Relaxed structures: R-3m Sb(01-15) on I41/amd SrCu2O2(101)

4 cells of Sb(01-15) on 4 of SrCu2O2(101), with [3-411] along [13-1]; the film is strained by +1.1% and −4.9% in the plane and +0.9% along its normal. The learned potential PET-MAD placed the film on the substrate, for up to three pairs of terminations. DFT then relaxed up to 6 Å on each side of the interface, with the rest of the substrate held and the rest of the film rigid, and the same atoms of each slab alone.

The interface (Cu64O64Sb48Sr32), relaxed in r2SCAN+rVV10:
208
Lattice="-8.1273 5.6133 0 -5.4182 -11.2267 0 0 0 43.2" pbc="T T F"
O -10.822 -6.029 6.525
O -8.113 -0.415 6.525
Sr -7.925 -6.007 6.598
O -5.432 -5.99 6.641
Sr -2.948 -6.03 6.63
Sr -5.216 -0.394 6.598
O -2.723 -0.377 6.641
Sr -0.239 -0.417 6.63
Cu -8.125 -2.219 6.888
Cu -5.416 3.394 6.888
O -8.128 -7.873 8.049
O -10.833 -2.315 8.047
O -5.419 -2.26 8.049
O -8.124 3.299 8.047
Cu -6.792 -9.066 8.349
Cu -9.523 -3.57 8.294
Cu -12.161 -3.526 8.349
Cu -6.705 -3.533 8.291
Cu -4.083 -3.453 8.349
Cu -6.814 2.043 8.294
Cu -9.452 2.088 8.349
Cu -3.996 2.081 8.291
Cu -5.435 -6.303 8.397
Cu -10.835 -5.936 8.37
Cu -2.726 -0.689 8.397
Cu -8.126 -0.322 8.37
O -5.445 -10.237 8.731
O -8.096 -4.635 8.741
O -2.736 -4.623 8.731
O -5.387 0.978 8.741
Sr -8.14 -6.583 10.18
O -5.418 -6.591 10.218
O -10.837 -6.53 10.16
Sr -10.828 -0.965 10.166
Sr -5.431 -0.969 10.18
O -2.709 -0.978 10.218
O -8.128 -0.916 10.16
Sr -8.119 4.648 10.166
Cu -5.424 -4.852 10.764
Cu -10.829 -4.813 10.758
Cu -8.12 0.8 10.758
Cu -2.715 0.762 10.764
O -8.15 -8.728 11.337
Sr -5.428 -8.718 11.318
O -10.812 -3.085 11.349
Sr -8.123 -3.077 11.322
O -5.441 -3.114 11.337
Sr -2.719 -3.104 11.318
O -8.103 2.528 11.349
Sr -5.414 2.537 11.322
O -5.418 -10.832 12.522
O -8.127 -5.218 12.522
O -2.709 -5.218 12.522
O -5.418 0.395 12.522
Cu -8.127 -9.113 13.122
Cu -12.191 -6.306 13.122
Cu -9.482 -6.306 13.122
Cu -6.773 -6.306 13.122
Cu -4.064 -6.306 13.122
Cu -10.836 -3.5 13.122
Cu -5.418 -3.5 13.122
Cu -9.482 -0.693 13.122
Cu -6.773 -0.693 13.122
Cu -4.064 -0.693 13.122
Cu -1.355 -0.693 13.122
Cu -8.127 2.114 13.122
O -10.837 -7.394 13.721
O -5.418 -7.394 13.721
O -8.127 -1.781 13.721
O -2.709 -1.781 13.721
Sr -5.418 -9.536 14.901
O -10.837 -3.934 14.908
Sr -8.127 -3.922 14.901
O -5.418 -3.934 14.908
Sr -2.709 -3.922 14.901
O -8.127 1.679 14.908
Sr -5.418 1.691 14.901
O -2.709 1.679 14.908
Cu -8.127 -7.806 15.494
Cu -10.836 -2.192 15.494
Cu -5.418 -2.192 15.494
Cu -8.127 3.421 15.494
Sr -10.836 -6.075 16.088
O -8.127 -6.064 16.081
Sr -5.418 -6.075 16.088
O -10.836 -0.451 16.081
Sr -8.127 -0.462 16.088
O -5.418 -0.45 16.081
Sr -2.709 -0.462 16.088
O -8.127 5.163 16.081
O -5.418 -8.217 17.268
O -8.127 -2.603 17.268
O -2.709 -2.603 17.268
O -5.418 3.01 17.268
Cu -6.773 -9.305 17.867
Cu -8.127 -6.498 17.867
Cu -12.191 -3.691 17.867
Cu -9.482 -3.691 17.867
Cu -6.773 -3.691 17.867
Cu -4.064 -3.691 17.867
Cu -10.836 -0.885 17.867
Cu -5.418 -0.885 17.867
Cu -9.482 1.922 17.867
Cu -6.773 1.922 17.867
Cu -4.064 1.922 17.867
Cu -8.127 4.729 17.867
O -10.836 -4.779 18.467
O -5.418 -4.779 18.467
O -8.127 0.834 18.467
O -2.709 0.834 18.467
O -8.11 -6.912 19.648
O -10.855 -1.327 19.647
Sr -5.415 -6.958 19.658
Sr -10.825 -6.877 19.654
Sr -8.115 -1.321 19.656
O -5.43 -1.326 19.655
Sr -2.741 -1.274 19.652
O -8.107 4.402 19.658
Cu -8.102 -5.192 20.249
Cu -2.726 -5.203 20.21
Cu -5.426 0.42 20.208
Cu -5.426 -10.751 20.376
O -2.726 -3.441 20.675
Sr -8.147 2.182 20.665
O -5.421 2.19 20.651
Sr -8.113 -9.054 20.819
O -8.078 -3.465 20.814
Sr -10.85 -3.458 20.867
Sr -5.421 -3.509 20.863
O -5.447 -9.027 21.001
O -8.106 0.06 21.986
O -2.852 0.128 22.164
O -10.778 -5.423 22.309
O -5.396 -5.42 22.445
Cu -2.587 -3.597 22.495
Cu -1.392 -0.908 22.548
Cu -5.554 2.221 22.465
Cu -8.137 -3.795 22.619
Cu -4.127 -1.092 22.628
Cu -9.493 -0.984 22.616
Cu -4.062 -6.628 22.732
Cu -12.178 -6.54 22.657
Cu -6.799 -1.058 22.654
Cu -9.463 -6.633 22.781
Cu -6.774 -6.58 22.791
O -8.151 3.536 22.755
Cu -5.49 -9.127 22.864
O -8.091 -7.84 22.998
O -10.819 -2.176 22.997
O -5.464 -2.234 23.051
Sr -8.144 1.549 24.074
O -2.434 -3.947 24.253
Sr -3.344 1.44 24.254
O -5.688 1.915 24.259
O -8.475 -3.831 24.415
Sr -10.958 -4.098 24.459
Sr -4.736 -4.012 24.477
Cu -8.205 -1.909 24.524
O -5.27 -9.468 24.684
Cu -5.506 3.708 24.85
Sb -6.294 -8.703 26.228
Sb -7.559 -4.624 26.168
Sb -8.2 3.888 26.473
Sb -9.252 -6.863 26.599
Sb -7.767 -0.5 26.588
Sb -2.244 0.014 27.122
Sb -9.839 1.495 27.12
Sb -9.354 -2.722 27.347
Sb -3.821 -6.458 28.302
Sb -4.526 -2.387 28.26
Sb -5.04 1.866 28.308
Sb -11.031 -5.22 28.387
Sb -5.128 -8.886 28.925
Sb -6.002 -4.717 29.026
Sb -7.129 3.714 29.113
Sb -6.455 -0.471 29.212
Sb -1.607 0.04 30.049
Sb -9.101 1.436 30.013
Sb -8.445 -2.76 30.185
Sb -7.628 -7.032 30.279
Sb -3.075 -2.337 30.773
Sb -10.586 -0.879 30.861
Sb -3.742 1.865 30.877
Sb -9.754 -5.201 30.982
Sb -4.894 -4.675 32.223
Sb -12.345 -3.272 32.223
Sb -5.572 -0.465 32.223
Sb -6.249 3.745 32.223
Sb -6.316 -7.033 33.033
Sb -6.993 -2.823 33.033
Sb -0.221 -0.016 33.033
Sb -7.671 1.387 33.033
Sb -8.96 -5.106 34.072
Sb -2.187 -2.3 34.072
Sb -9.637 -0.896 34.072
Sb -2.865 1.91 34.072
Sb -10.39 -7.463 34.795
Sb -3.617 -4.656 34.795
Sb -11.068 -3.253 34.795
Sb -4.295 -0.446 34.795
Sb -5.644 -6.942 35.967
Sb -13.094 -5.538 35.967
Sb -6.321 -2.732 35.967
Sb -6.999 1.479 35.967
Sb -7.081 -9.334 36.663
Sb -7.759 -5.124 36.663
Sb -8.436 -0.914 36.663
Sb -9.113 3.296 36.663

The strained slab of R-3m Sb(01-15) alone (Sb48), relaxed in r2SCAN+rVV10:
48
Lattice="-8.1273 5.6133 0 -5.4182 -11.2267 0 0 0 24" pbc="T T F"
Sb -6.373 -8.883 6.878
Sb -7.05 -4.673 6.878
Sb -7.727 -0.463 6.878
Sb -8.404 3.747 6.878
Sb -8.468 -7.062 7.611
Sb -9.145 -2.852 7.611
Sb -2.372 -0.046 7.611
Sb -9.822 1.358 7.611
Sb -3.75 -6.554 8.717
Sb -11.2 -5.151 8.717
Sb -4.428 -2.344 8.717
Sb -5.105 1.866 8.717
Sb -5.145 -8.911 9.473
Sb -5.822 -4.701 9.473
Sb -6.499 -0.491 9.473
Sb -7.176 3.719 9.473
Sb -7.763 -7.003 10.502
Sb -8.44 -2.793 10.502
Sb -1.668 0.014 10.502
Sb -9.118 1.417 10.502
Sb -9.876 -5.168 11.257
Sb -3.103 -2.362 11.257
Sb -10.554 -0.958 11.257
Sb -3.781 1.848 11.257
Sb -4.957 -4.734 12.692
Sb -12.407 -3.331 12.692
Sb -5.635 -0.524 12.692
Sb -6.312 3.686 12.692
Sb -6.379 -7.092 13.502
Sb -7.056 -2.882 13.502
Sb -0.283 -0.075 13.502
Sb -7.734 1.328 13.502
Sb -9.023 -5.165 14.542
Sb -2.25 -2.359 14.542
Sb -9.7 -0.955 14.542
Sb -2.927 1.851 14.542
Sb -10.453 -7.522 15.264
Sb -3.68 -4.715 15.264
Sb -11.13 -3.312 15.264
Sb -4.358 -0.505 15.264
Sb -5.707 -7 16.437
Sb -13.157 -5.597 16.437
Sb -6.384 -2.791 16.437
Sb -7.062 1.419 16.437
Sb -7.144 -9.393 17.133
Sb -7.822 -5.183 17.133
Sb -8.499 -0.973 17.133
Sb -9.176 3.237 17.133
